Relaxed point defects in SnHg4Cd6Se12 (P-42m)

Each is one defect in a periodic cell, named by the atoms that it adds and removes. Nearby atoms may have rearranged, and its site needn't be the most stable one. Unless it was free, the lattice is the bulk crystal's, which may come from another functional.

Cd in place of one Se atom (Cd25Hg16Se47Sn4, charge -4), relaxed in r2SCAN+rVV10:
92
Lattice="12.1762 0 0 0 12.1762 0 0 0 17.7996" pbc="T T T"
Sn 6.045 6.06 0.044
Sn 0.041 0.077 0.495
Sn 12.097 6.031 0.452
Sn 6.033 12.127 0.462
Cd 2.833 2.862 0.566
Se 10.215 4.187 1.129
Se 4.171 10.212 1.118
Se 7.977 1.896 1.174
Se 1.837 7.931 1.168
Se 10.391 10.406 1.179
Se 7.607 7.614 1.279
Se 4.63 4.633 1.635
Hg 2.841 0.42 1.949
Hg 0.402 2.802 2.034
Hg 9.264 0.087 2.702
Hg 9.198 5.96 2.717
Hg 5.947 9.209 2.703
Hg 0.075 9.301 2.7
Hg 6.354 2.805 2.989
Hg 2.808 6.353 2.995
Se 10.848 1.624 4.2
Se 10.703 7.601 4.24
Se 7.597 10.695 4.241
Se 1.648 10.849 4.18
Se 4.534 1.427 4.267
Se 1.444 4.522 4.276
Se 7.665 4.599 4.493
Se 4.601 7.662 4.488
Cd 3.089 3.068 5.71
Cd 9.126 9.123 5.685
Cd 0.004 12.157 5.733
Cd 6.081 0.008 5.807
Cd 9.264 2.958 5.773
Cd 0.012 6.077 5.799
Cd 2.96 9.261 5.767
Cd 6.08 6.078 5.941
Se 1.539 1.532 7.316
Se 1.506 7.656 7.347
Se 10.64 10.639 7.306
Se 7.655 1.505 7.352
Se 4.532 4.529 7.419
Se 10.677 4.558 7.382
Se 7.656 7.659 7.382
Se 4.555 10.674 7.382
Cd 3.004 0.012 8.877
Cd 0.018 3.005 8.869
Cd 6.107 2.998 8.876
Cd 3 6.109 8.869
Cd 9.142 6.076 8.877
Cd 6.073 9.141 8.879
Cd 12.133 9.131 8.879
Cd 9.135 12.133 8.88
Se 4.568 1.492 10.421
Se 10.649 1.5 10.417
Se 1.488 4.576 10.415
Se 7.608 4.555 10.414
Se 4.55 7.608 10.414
Se 10.638 7.598 10.442
Se 1.494 10.646 10.422
Se 7.593 10.643 10.439
Cd 3.016 3.026 11.913
Cd 9.108 3.012 11.97
Cd 6.089 6.091 11.951
Cd 12.148 6.069 12.001
Cd 3.001 9.1 11.973
Cd 9.082 9.09 11.991
Cd 12.132 12.137 11.994
Cd 6.063 12.151 12.002
Se 1.51 1.514 13.446
Se 4.538 4.544 13.414
Se 7.611 1.476 13.49
Se 10.632 4.523 13.502
Se 1.468 7.61 13.502
Se 7.571 7.582 13.526
Se 4.511 10.633 13.497
Se 10.606 10.608 13.484
Hg 6.054 3.033 15.022
Hg 3.036 6.06 15.028
Hg 12.071 2.877 15.108
Hg 9.164 6.087 15.135
Hg 6.071 9.175 15.138
Hg 2.891 12.082 15.115
Hg 12.096 9.126 15.19
Hg 9.11 12.093 15.181
Se 4.502 1.516 16.572
Se 1.488 4.513 16.578
Se 7.613 4.457 16.609
Se 4.435 7.632 16.619
Se 10.532 1.509 16.662
Se 10.587 7.597 16.708
Se 1.483 10.575 16.668
Se 7.584 10.593 16.708

Cd in place of one Se atom (Cd25Hg16Se47Sn4, charge +3, atomic moments summing to 0.7 μB), loosely relaxed in r2SCAN+rVV10:
92
Lattice="12.1762 0 0 0 12.1762 0 0 0 17.7996" pbc="T T T"
Sn 6.076 0.002 0.039
Sn 12.173 6.08 0.041
Sn 6.162 6.17 0.009
Se 7.703 1.622 1.129
Se 10.543 4.453 1.144
Se 1.622 7.703 1.131
Se 7.767 7.773 1.131
Se 4.449 10.549 1.144
Se 10.278 10.271 1.37
Se 4.696 4.697 1.579
Hg 12.173 9.099 2.746
Hg 9.095 12.169 2.736
Hg 9.102 6.156 2.758
Hg 6.149 9.11 2.758
Hg 6.33 2.866 2.944
Hg 2.861 6.327 2.947
Hg 11.811 3.471 3.156
Hg 3.468 11.816 3.157
Se 10.623 1.486 4.324
Se 10.681 7.567 4.346
Se 1.49 10.624 4.331
Se 7.573 10.677 4.345
Se 4.58 1.574 4.415
Se 1.573 4.575 4.417
Se 7.681 4.59 4.371
Se 4.59 7.678 4.37
Cd 9.121 9.116 5.813
Cd 9.143 3.014 5.919
Cd 6.089 6.089 5.867
Cd 3.02 9.138 5.922
Cd 6.102 12.16 5.948
Cd 12.165 12.168 5.881
Cd 3.024 3.021 5.998
Cd 12.162 6.097 5.952
Se 1.487 1.49 7.414
Se 7.608 1.523 7.426
Se 4.574 4.58 7.396
Se 10.648 4.551 7.423
Se 1.519 7.611 7.429
Se 7.613 7.617 7.364
Se 10.629 10.634 7.357
Se 4.552 10.65 7.423
Cd 6.077 3.047 8.931
Cd 12.157 3.024 8.941
Cd 3.044 6.082 8.935
Cd 9.116 6.109 8.908
Cd 6.107 9.119 8.913
Cd 12.129 9.123 8.915
Cd 9.116 12.133 8.914
Cd 3.021 12.157 8.938
Se 4.55 1.514 10.439
Se 10.633 1.489 10.433
Se 1.512 4.553 10.442
Se 7.591 4.589 10.43
Se 4.583 7.598 10.434
Se 1.486 10.638 10.434
Se 10.633 7.603 10.47
Se 7.6 10.638 10.473
Cd 3.052 3.053 11.922
Cd 9.161 3.093 11.886
Cd 12.142 6.044 11.947
Cd 3.085 9.167 11.893
Cd 6.037 12.145 11.948
Cd 12.117 12.122 11.936
Cd 6.107 6.112 11.962
Cd 9.139 9.141 11.989
Se 1.506 1.503 13.433
Se 7.585 1.573 13.384
Se 1.562 7.593 13.391
Se 10.662 4.516 13.515
Se 4.558 4.565 13.475
Se 7.613 7.61 13.525
Se 4.517 10.662 13.518
Se 10.642 10.65 13.564
Hg 11.863 2.613 14.918
Hg 6.234 3.188 14.942
Hg 3.178 6.24 14.943
Hg 2.613 11.864 14.925
Hg 8.977 0.094 14.974
Hg 9.115 6.038 15.009
Hg 0.08 8.989 14.979
Hg 6.043 9.114 15.009
Se 4.528 1.406 16.298
Se 1.399 4.531 16.299
Se 10.594 7.624 16.595
Se 7.623 10.602 16.592
Se 7.7 4.474 16.694
Se 4.468 7.708 16.692
Se 10.485 1.587 16.827
Se 1.591 10.483 16.834
Sn 11.287 11.284 17.015
Cd 3.44 3.446 17.498

Cd in place of one Se atom (Cd25Hg16Se47Sn4, charge -3, atomic moments summing to 0.6 μB), relaxed in r2SCAN+rVV10:
92
Lattice="12.1762 0 0 0 12.1762 0 0 0 17.7996" pbc="T T T"
Sn 6.067 6.034 0.055
Sn 11.973 0.24 0.339
Sn 6.03 12.143 0.43
Cd 2.91 2.798 0.532
Sn 0.025 6.031 0.482
Se 10.378 10.459 1.14
Se 7.947 1.836 1.18
Se 10.386 4.118 1.172
Se 1.919 8.046 1.161
Se 4.103 10.365 1.167
Se 7.622 7.603 1.289
Se 4.627 4.619 1.638
Hg 2.816 0.551 2.212
Hg 0.395 2.587 2.197
Hg 0.077 9.327 2.636
Hg 9.246 5.922 2.674
Hg 5.885 9.181 2.653
Hg 9.185 0.029 2.751
Hg 2.789 6.369 2.947
Hg 6.367 2.817 2.993
Se 10.801 1.566 4.232
Se 1.448 4.493 4.205
Se 10.728 7.627 4.184
Se 7.558 10.642 4.241
Se 1.619 10.903 4.163
Se 4.583 1.47 4.349
Se 7.689 4.618 4.464
Se 4.586 7.656 4.464
Cd 3.08 3.11 5.743
Cd 0.019 6.082 5.745
Cd 9.145 9.108 5.672
Cd 2.979 9.299 5.727
Cd 9.265 2.997 5.79
Cd 6.119 12.161 5.846
Cd 12.174 12.156 5.793
Cd 6.096 6.095 5.916
Se 1.54 1.551 7.326
Se 1.519 7.664 7.289
Se 10.632 10.622 7.317
Se 7.677 1.517 7.358
Se 4.546 4.565 7.414
Se 10.708 4.58 7.369
Se 7.665 7.661 7.372
Se 4.551 10.672 7.387
Cd 2.993 0.006 8.881
Cd 0.019 3.019 8.889
Cd 6.108 3.009 8.866
Cd 2.999 6.141 8.86
Cd 9.15 6.078 8.869
Cd 6.074 9.131 8.876
Cd 12.149 9.11 8.863
Cd 9.134 12.127 8.894
Se 4.558 1.504 10.403
Se 10.651 1.5 10.422
Se 1.498 4.604 10.417
Se 7.608 4.564 10.406
Se 4.549 7.614 10.428
Se 10.649 7.598 10.437
Se 1.494 10.626 10.424
Se 7.585 10.637 10.446
Cd 3.023 3.043 11.901
Cd 9.105 3.02 11.96
Cd 6.096 6.096 11.954
Cd 12.157 6.089 12.011
Cd 2.99 9.086 11.993
Cd 9.085 9.081 11.982
Cd 6.03 12.148 11.979
Cd 12.132 12.128 11.985
Se 1.529 1.503 13.427
Se 4.552 4.538 13.43
Se 7.588 1.472 13.458
Se 10.635 4.53 13.488
Se 7.589 7.571 13.54
Se 4.511 10.619 13.51
Se 10.635 10.571 13.489
Se 1.484 7.594 13.565
Hg 6.105 3.05 15.014
Hg 12.069 2.837 15.05
Hg 3.042 6.003 15.063
Hg 9.187 6.075 15.142
Hg 6.072 9.144 15.134
Hg 2.882 12.043 15.094
Hg 9.061 12.017 15.095
Hg 12.103 9.095 15.242
Se 4.527 1.492 16.539
Se 10.322 1.624 16.526
Se 1.503 4.409 16.616
Se 7.653 4.437 16.646
Se 4.454 7.597 16.636
Se 7.569 10.579 16.72
Se 1.366 10.725 16.719
Se 10.615 7.548 16.756

Cd in place of one Sn atom (Cd25Hg16Se48Sn3, charge -2), relaxed in r2SCAN+rVV10:
92
Lattice="12.1762 0 0 0 12.1762 0 0 0 17.7996" pbc="T T T"
Cd 12.168 0.006 -0.002
Se 1.719 1.727 1.092
Se 10.45 10.455 1.096
Se 7.676 1.573 1.219
Se 4.485 4.485 1.169
Se 10.594 4.503 1.221
Se 1.577 7.669 1.222
Se 7.688 7.69 1.17
Se 4.5 10.603 1.223
Hg 2.937 0.107 2.664
Hg 0.087 2.934 2.66
Hg 6.057 3.015 2.744
Hg 6.12 9.165 2.746
Hg 12.089 9.25 2.657
Hg 9.236 12.076 2.672
Hg 3.01 6.047 2.753
Hg 9.163 6.131 2.753
Se 4.557 1.506 4.348
Se 10.637 1.536 4.287
Se 1.501 4.546 4.348
Se 7.618 4.561 4.299
Se 4.561 7.613 4.297
Se 10.679 7.629 4.344
Se 1.542 10.642 4.285
Se 7.622 10.667 4.352
Cd 0.002 0 5.768
Cd 6.089 0 5.849
Cd 9.134 3.043 5.823
Cd 3.054 3.052 5.838
Cd 0 6.087 5.844
Cd 6.089 6.088 5.795
Cd 3.045 9.133 5.818
Cd 9.127 9.121 5.839
Se 1.511 1.511 7.353
Se 7.62 1.526 7.386
Se 4.579 4.58 7.37
Se 10.651 4.557 7.385
Se 1.525 7.621 7.381
Se 7.599 7.596 7.371
Se 4.555 10.65 7.384
Se 10.666 10.668 7.352
Cd 3.023 0.001 8.899
Cd 9.154 0 8.9
Cd 0.001 3.023 8.898
Cd 6.088 3.051 8.9
Cd 3.048 6.09 8.896
Cd 9.127 6.086 8.901
Cd 6.088 9.127 8.897
Cd 12.175 9.153 8.896
Se 4.554 1.53 10.42
Se 10.666 1.511 10.45
Se 1.528 4.556 10.418
Se 7.598 4.577 10.438
Se 4.578 7.599 10.433
Se 10.646 7.624 10.419
Se 7.62 10.649 10.419
Se 1.506 10.669 10.448
Cd 6.09 0.006 11.945
Cd 12.173 6.089 11.941
Cd 12.174 0.001 12.03
Cd 3.045 3.049 11.981
Cd 9.124 3.049 11.963
Cd 6.087 6.09 12.001
Cd 3.049 9.129 11.952
Cd 9.128 9.133 11.981
Se 1.504 7.62 13.447
Se 4.551 10.678 13.448
Se 1.538 1.537 13.518
Se 7.636 1.487 13.458
Se 10.683 4.548 13.453
Se 4.57 4.559 13.51
Se 7.614 7.611 13.509
Se 10.648 10.63 13.519
Hg 6.129 2.993 15.041
Hg 9.169 6.044 15.04
Hg 3.01 6.117 15.041
Hg 6.05 9.169 15.038
Hg 9.26 0.08 15.135
Hg 12.079 2.925 15.133
Hg 0.108 9.223 15.131
Hg 2.932 12.07 15.123
Se 4.492 1.583 16.582
Se 1.581 4.497 16.585
Se 7.695 4.476 16.629
Se 4.471 7.702 16.627
Se 10.586 7.679 16.583
Se 7.676 10.588 16.585
Se 10.435 1.736 16.708
Se 1.722 10.452 16.706
Sn 6.086 0 17.79
Sn 6.084 6.09 17.783
Sn 12.172 6.088 17.793

Cd in place of one Sn atom (Cd25Hg16Se48Sn3, charge -1, atomic moments summing to 0.7 μB), relaxed in r2SCAN+rVV10:
92
Lattice="12.1762 0 0 0 12.1762 0 0 0 17.7996" pbc="T T T"
Se 1.686 1.691 1.101
Se 10.484 10.488 1.102
Se 7.681 1.576 1.21
Se 4.482 4.484 1.172
Se 10.594 4.497 1.212
Se 1.576 7.677 1.214
Se 7.69 7.693 1.172
Se 4.493 10.602 1.212
Hg 2.966 0.111 2.677
Hg 0.095 2.965 2.675
Hg 6.063 3.018 2.743
Hg 3.012 6.058 2.75
Hg 9.16 6.121 2.749
Hg 6.11 9.163 2.745
Hg 12.077 9.218 2.673
Hg 9.207 12.072 2.681
Se 4.567 1.508 4.348
Se 10.647 1.526 4.266
Se 1.505 4.556 4.348
Se 7.617 4.56 4.296
Se 4.562 7.612 4.296
Se 10.674 7.616 4.346
Se 1.532 10.649 4.263
Se 7.614 10.665 4.35
Cd 0.002 0 5.777
Cd 3.051 3.048 5.841
Cd 9.14 3.036 5.812
Cd 6.09 6.087 5.802
Cd 3.038 9.139 5.809
Cd 9.129 9.124 5.841
Cd 6.09 0 5.865
Cd 0 6.086 5.862
Se 1.511 1.51 7.353
Se 7.625 1.53 7.383
Se 4.577 4.576 7.367
Se 10.647 4.551 7.382
Se 1.529 7.626 7.379
Se 7.601 7.598 7.368
Se 4.55 10.647 7.381
Se 10.666 10.667 7.352
Cd 3.023 0 8.901
Cd 9.154 0.001 8.902
Cd 0 3.023 8.9
Cd 6.088 3.05 8.899
Cd 3.049 6.09 8.896
Cd 9.127 6.086 8.9
Cd 6.088 9.127 8.896
Cd -0.001 9.153 8.898
Se 4.554 1.53 10.423
Se 1.529 4.556 10.421
Se 7.6 4.575 10.439
Se 4.577 7.6 10.435
Se 10.646 7.623 10.422
Se 7.621 10.647 10.421
Se 10.665 1.513 10.453
Se 1.508 10.666 10.451
Cd 6.089 0.003 11.939
Cd 12.174 6.089 11.937
Cd 12.174 0.001 12.023
Cd 3.044 3.047 11.981
Cd 9.124 3.05 11.965
Cd 6.087 6.088 11.993
Cd 3.05 9.127 11.954
Cd 9.128 9.132 11.981
Se 1.536 1.534 13.525
Se 7.631 1.488 13.466
Se 4.569 4.559 13.516
Se 10.683 4.55 13.463
Se 1.503 7.619 13.458
Se 7.613 7.609 13.516
Se 10.647 10.633 13.525
Se 4.553 10.677 13.458
Hg 6.132 3.004 15.037
Hg 9.165 6.044 15.037
Hg 3.016 6.121 15.035
Hg 6.048 9.163 15.035
Hg 9.243 0.072 15.13
Hg 12.092 2.94 15.129
Hg 0.095 9.217 15.126
Hg 2.946 12.083 15.122
Se 4.488 1.593 16.596
Se 1.593 4.491 16.599
Se 7.701 4.472 16.641
Se 4.468 7.706 16.639
Se 10.58 7.687 16.598
Se 7.683 10.58 16.599
Se 10.43 1.743 16.701
Se 1.733 10.442 16.702
Cd 12.17 0.004 17.696
Sn 6.086 0.001 17.791
Sn 6.084 6.09 17.78
Sn 12.173 6.088 17.793

Sn in place of one Se atom (Cd24Hg16Se47Sn5, charge -2), relaxed in r2SCAN+rVV10:
92
Lattice="12.1762 0 0 0 12.1762 0 0 0 17.7996" pbc="T T T"
Sn 6.068 6.074 0.041
Sn 12.072 6.156 0.047
Sn 6.139 12.075 0.05
Sn 0.217 0.252 0.15
Sn 2.236 2.247 0.643
Se 10.662 10.671 1.1
Se 7.684 1.57 1.211
Se 10.59 4.51 1.232
Se 1.568 7.699 1.207
Se 7.664 7.671 1.207
Se 4.502 10.59 1.243
Se 4.508 4.51 1.314
Hg 2.603 0.222 2.491
Hg 0.226 2.645 2.507
Hg 9.152 6.076 2.747
Hg 12.132 9.242 2.75
Hg 6.071 9.155 2.753
Hg 9.226 12.136 2.751
Hg 6.057 2.878 2.866
Hg 2.873 6.068 2.856
Se 10.651 1.559 4.329
Se 7.607 4.54 4.317
Se 4.543 7.598 4.319
Se 10.656 7.633 4.324
Se 1.566 10.641 4.335
Se 7.637 10.648 4.33
Se 4.501 1.418 4.365
Se 1.437 4.5 4.372
Cd 6.12 0.02 5.838
Cd 3.097 3.079 5.811
Cd 9.135 3.051 5.849
Cd 0.022 6.116 5.836
Cd 6.078 6.072 5.803
Cd 12.171 12.166 5.786
Cd 3.059 9.126 5.856
Cd 9.144 9.135 5.852
Se 1.526 1.528 7.336
Se 7.634 1.52 7.412
Se 4.584 4.578 7.403
Se 10.661 4.582 7.38
Se 1.522 7.628 7.415
Se 7.6 7.597 7.359
Se 4.587 10.658 7.383
Se 10.667 10.662 7.386
Cd 3.026 0.008 8.859
Cd 0.009 3.027 8.865
Cd 6.081 3.025 8.908
Cd 3.029 6.073 8.909
Cd 9.115 6.077 8.886
Cd 6.081 9.11 8.888
Cd 12.169 9.145 8.927
Cd 9.15 12.165 8.925
Se 4.541 1.511 10.435
Se 10.678 1.524 10.438
Se 1.507 4.546 10.44
Se 7.593 4.568 10.434
Se 4.567 7.591 10.434
Se 10.635 7.596 10.426
Se 7.597 10.637 10.425
Se 1.52 10.687 10.437
Cd 9.122 3.036 11.939
Cd 3.035 9.129 11.93
Cd 0.015 0.022 12.005
Cd 3.019 3.021 11.976
Cd 6.078 6.078 11.982
Cd 12.16 6.075 11.961
Cd 9.095 9.097 11.956
Cd 6.074 12.166 11.951
Se 7.632 1.483 13.445
Se 1.468 7.658 13.441
Se 10.626 10.637 13.436
Se 4.551 4.547 13.489
Se 10.617 4.568 13.471
Se 7.594 7.588 13.513
Se 4.582 10.608 13.465
Se 1.529 1.527 13.55
Hg 6.172 3.067 15.009
Hg 3.072 6.196 14.973
Hg 12.012 2.943 15.085
Hg 9.129 6.062 15.099
Hg 6.072 9.12 15.105
Hg 12.126 9.17 15.087
Hg 2.947 11.987 15.059
Hg 9.153 12.141 15.077
Se 4.617 1.445 16.471
Se 1.446 4.654 16.458
Se 10.454 1.589 16.646
Se 10.475 7.757 16.637
Se 7.749 10.49 16.638
Se 7.684 4.457 16.676
Se 4.45 7.689 16.671
Se 1.559 10.491 16.652

Sn in place of one Se atom (Cd24Hg16Se47Sn5, charge -1, atomic moments summing to 0.6 μB), loosely relaxed in r2SCAN+rVV10:
92
Lattice="12.1762 0 0 0 12.1762 0 0 0 17.7996" pbc="T T T"
Sn 6.067 6.073 0.036
Sn 12.119 6.083 0.02
Sn 6.063 12.124 0.03
Sn 0.213 0.234 0.099
Sn 2.191 2.194 0.987
Se 10.67 10.679 1.066
Se 7.64 1.576 1.199
Se 10.472 4.526 1.153
Se 1.572 7.655 1.196
Se 7.684 7.688 1.164
Se 4.518 10.467 1.161
Se 4.507 4.512 1.325
Hg 2.932 0.062 2.514
Hg 0.069 2.976 2.527
Hg 12.123 9.209 2.694
Hg 9.194 12.132 2.694
Hg 9.128 6.128 2.769
Hg 6.13 9.139 2.774
Hg 6.069 2.927 2.885
Hg 2.924 6.087 2.876
Se 10.683 1.557 4.244
Se 7.629 4.557 4.327
Se 4.568 7.623 4.327
Se 10.67 7.643 4.317
Se 1.563 10.666 4.254
Se 7.654 10.665 4.325
Se 4.544 1.437 4.405
Se 1.464 4.541 4.41
Cd 0.014 0.007 5.755
Cd 9.185 3.035 5.812
Cd 6.088 6.079 5.823
Cd 3.049 9.172 5.818
Cd 6.144 0.004 5.878
Cd 3.071 3.049 5.853
Cd 0.011 6.136 5.87
Cd 9.146 9.133 5.855
Se 1.507 1.509 7.361
Se 7.67 1.534 7.392
Se 4.579 4.577 7.394
Se 10.659 4.577 7.377
Se 7.608 7.605 7.371
Se 1.535 7.664 7.391
Se 4.583 10.653 7.382
Se 10.681 10.681 7.354
Cd 6.097 3.027 8.887
Cd 12.162 3.024 8.887
Cd 3.028 6.094 8.888
Cd 9.117 6.069 8.897
Cd 6.075 9.109 8.902
Cd 12.162 9.155 8.914
Cd 3.024 12.162 8.881
Cd 9.157 12.16 8.918
Se 4.562 1.505 10.413
Se 1.502 4.565 10.416
Se 7.594 4.56 10.44
Se 4.556 7.594 10.442
Se 10.64 7.603 10.422
Se 7.6 10.642 10.425
Se 10.652 1.524 10.456
Se 1.518 10.66 10.451
Cd 3.023 3.026 11.918
Cd -0.001 0.005 11.988
Cd 9.09 3.021 11.974
Cd 6.078 6.079 11.973
Cd 12.162 6.083 11.957
Cd 3.019 9.103 11.966
Cd 9.094 9.094 11.954
Cd 6.078 12.168 11.957
Se 10.623 10.63 13.449
Se 1.53 1.531 13.496
Se 7.591 1.489 13.501
Se 4.537 4.537 13.465
Se 10.618 4.568 13.468
Se 1.479 7.611 13.492
Se 7.59 7.589 13.515
Se 4.569 10.618 13.471
Hg 12.041 2.95 15.029
Hg 6.077 3.053 15.039
Hg 3.052 6.101 15.012
Hg 2.951 12.037 15.026
Hg 9.107 6.048 15.089
Hg 6.053 9.105 15.09
Hg 12.142 9.178 15.08
Hg 9.17 12.15 15.075
Se 4.446 1.536 16.584
Se 10.499 1.596 16.636
Se 1.525 4.483 16.56
Se 10.539 7.696 16.617
Se 1.575 10.521 16.639
Se 7.681 10.556 16.618
Se 7.65 4.444 16.657
Se 4.437 7.656 16.653

Sn in place of one Hg atom (Cd24Hg15Se48Sn5, charge +2), loosely relaxed in r2SCAN+rVV10:
92
Lattice="12.1762 0 0 0 12.1762 0 0 0 17.7996" pbc="T T T"
Se 7.688 1.63 1.118
Se 4.49 4.465 1.12
Se 1.608 7.716 1.145
Se 7.702 7.69 1.148
Se 4.469 10.572 1.149
Se 10.567 10.554 1.147
Se 1.524 1.614 1.335
Se 10.643 4.469 1.329
Hg 3.203 6.204 2.595
Hg 8.967 12.067 2.597
Hg 6.088 3.047 2.687
Hg 6.087 9.133 2.72
Hg 12.174 9.133 2.719
Sn 12.174 3.048 2.817
Hg 8.99 6.187 2.865
Hg 3.19 12.078 2.872
Se 10.658 1.557 4.231
Se 1.519 4.53 4.231
Se 4.591 1.569 4.325
Se 7.588 4.523 4.322
Se 4.565 7.619 4.324
Se 10.668 7.624 4.309
Se 1.509 10.639 4.308
Se 7.611 10.644 4.326
Cd 6.09 6.084 5.85
Cd 0.044 0.004 5.853
Cd 6.088 0.005 5.851
Cd 3.039 2.997 5.889
Cd 9.136 3.091 5.887
Cd 12.134 6.081 5.852
Cd 3.03 9.133 5.86
Cd 9.146 9.129 5.86
Se 1.517 7.576 7.345
Se 10.653 10.691 7.345
Se 1.505 1.525 7.403
Se 7.636 1.517 7.354
Se 4.537 4.576 7.352
Se 10.668 4.565 7.403
Se 7.606 7.613 7.363
Se 4.565 10.654 7.362
Cd 9.134 0.001 8.926
Cd 6.085 3.047 8.868
Cd 3.037 6.09 8.925
Cd 9.119 6.107 8.923
Cd 6.085 9.134 8.908
Cd 12.174 9.134 8.863
Cd 3.053 12.16 8.923
Cd 12.174 3.046 8.966
Se 4.58 1.525 10.417
Se 7.593 4.565 10.417
Se 4.566 7.611 10.438
Se 10.667 7.625 10.421
Se 1.506 10.641 10.422
Se 7.606 10.656 10.438
Se 10.655 1.503 10.461
Se 1.519 4.586 10.462
Cd 3.057 3.041 11.942
Cd 9.117 3.049 11.94
Cd 9.144 9.139 11.949
Cd 6.083 0.004 11.966
Cd 0.002 6.125 11.983
Cd 6.088 6.086 11.964
Cd 3.029 9.127 11.95
Cd 12.172 12.142 11.984
Se 1.532 1.517 13.466
Se 7.606 1.534 13.491
Se 4.578 4.547 13.491
Se 10.649 4.566 13.466
Se 1.525 7.632 13.531
Se 7.62 7.617 13.479
Se 4.559 10.642 13.482
Se 10.658 10.624 13.529
Hg 3.055 0.003 15.01
Hg 0.001 3.04 14.987
Hg 3.074 6.088 15.02
Hg 9.123 6.076 15.005
Hg 6.09 9.128 15.025
Hg 9.109 12.166 15.02
Hg 6.095 3.041 15.058
Hg 0.005 9.13 15.108
Se 4.439 1.623 16.637
Se 10.535 1.654 16.606
Se 1.633 4.437 16.608
Se 7.74 4.464 16.64
Se 4.493 7.691 16.629
Se 7.674 10.58 16.629
Se 10.579 7.617 16.673
Se 1.598 10.644 16.679
Sn 6.111 6.076 17.744
Sn 6.061 0.016 17.755
Sn 12.095 0.03 17.754
Sn 0.077 6.06 17.762

Sn in place of one Cd atom (Cd23Hg16Se48Sn5, charge +2), relaxed in r2SCAN+rVV10:
92
Lattice="12.1762 0 0 0 12.1762 0 0 0 17.7996" pbc="T T T"
Se 1.631 1.633 1.123
Se 4.454 4.457 1.121
Se 7.678 1.586 1.202
Se 10.582 4.504 1.2
Se 1.584 7.68 1.201
Se 7.68 7.683 1.162
Se 4.5 10.588 1.202
Se 10.582 10.584 1.163
Hg 12.104 2.919 2.655
Hg 6.153 3.172 2.656
Hg 9.134 6.126 2.729
Hg 3.167 6.157 2.656
Hg 6.121 9.14 2.728
Hg 12.139 9.13 2.73
Hg 2.92 12.115 2.66
Hg 9.123 12.139 2.73
Se 10.632 1.524 4.32
Se 4.509 1.582 4.328
Se 1.584 4.502 4.324
Se 7.636 4.559 4.321
Se 4.563 7.631 4.32
Se 10.662 7.602 4.335
Se 1.529 10.63 4.32
Se 7.606 10.656 4.337
Sn 3.046 3.044 5.811
Cd 6.115 6.112 5.774
Cd 12.153 12.15 5.774
Cd 9.135 3.043 5.86
Cd -0.001 6.088 5.861
Cd 3.046 9.13 5.859
Cd 9.135 9.129 5.863
Cd 6.095 12.171 5.866
Se 1.577 1.573 7.328
Se 4.514 4.514 7.328
Se 7.614 1.516 7.37
Se 10.653 4.571 7.368
Se 1.515 7.613 7.367
Se 7.593 7.587 7.368
Se 4.574 10.649 7.368
Se 10.674 10.675 7.367
Cd 6.113 2.973 8.945
Cd 12.154 3.113 8.944
Cd 2.974 6.114 8.943
Cd 9.13 6.096 8.917
Cd 6.101 9.125 8.913
Cd 12.165 9.136 8.912
Cd 3.117 12.148 8.946
Cd 9.137 12.164 8.916
Se 10.683 1.514 10.413
Se 7.58 4.575 10.413
Se 4.574 7.582 10.411
Se 10.658 7.607 10.435
Se 1.512 10.683 10.412
Se 7.604 10.658 10.434
Se 4.56 1.528 10.473
Se 1.528 4.562 10.472
Cd 9.131 3.044 11.921
Cd 3.043 9.133 11.92
Cd 0.003 0.005 11.995
Cd 3.042 3.045 12.02
Cd 6.082 6.086 11.995
Cd 12.164 6.1 11.999
Cd 9.131 9.133 11.957
Cd 6.098 12.166 11.999
Se 1.523 1.517 13.518
Se 7.637 1.528 13.479
Se 4.571 4.566 13.517
Se 10.632 4.554 13.478
Se 1.534 7.631 13.477
Se 7.618 7.614 13.49
Se 4.559 10.628 13.477
Se 10.651 10.646 13.49
Hg 6.117 3.034 15.044
Hg 12.153 3.047 15.044
Hg 3.04 6.109 15.045
Hg 9.135 6.089 15.047
Hg -0.001 9.127 15.047
Hg 6.095 9.13 15.048
Hg 3.055 12.147 15.045
Hg 9.135 12.168 15.05
Se 4.48 1.608 16.612
Se 10.552 1.617 16.64
Se 1.601 4.486 16.613
Se 7.707 4.476 16.64
Se 4.47 7.713 16.64
Se 10.564 7.7 16.637
Se 1.614 10.554 16.641
Se 7.693 10.57 16.639
Sn 0.001 0.004 17.751
Sn 6.08 0.008 17.772
Sn 0 6.087 17.772
Sn 6.083 6.089 17.751
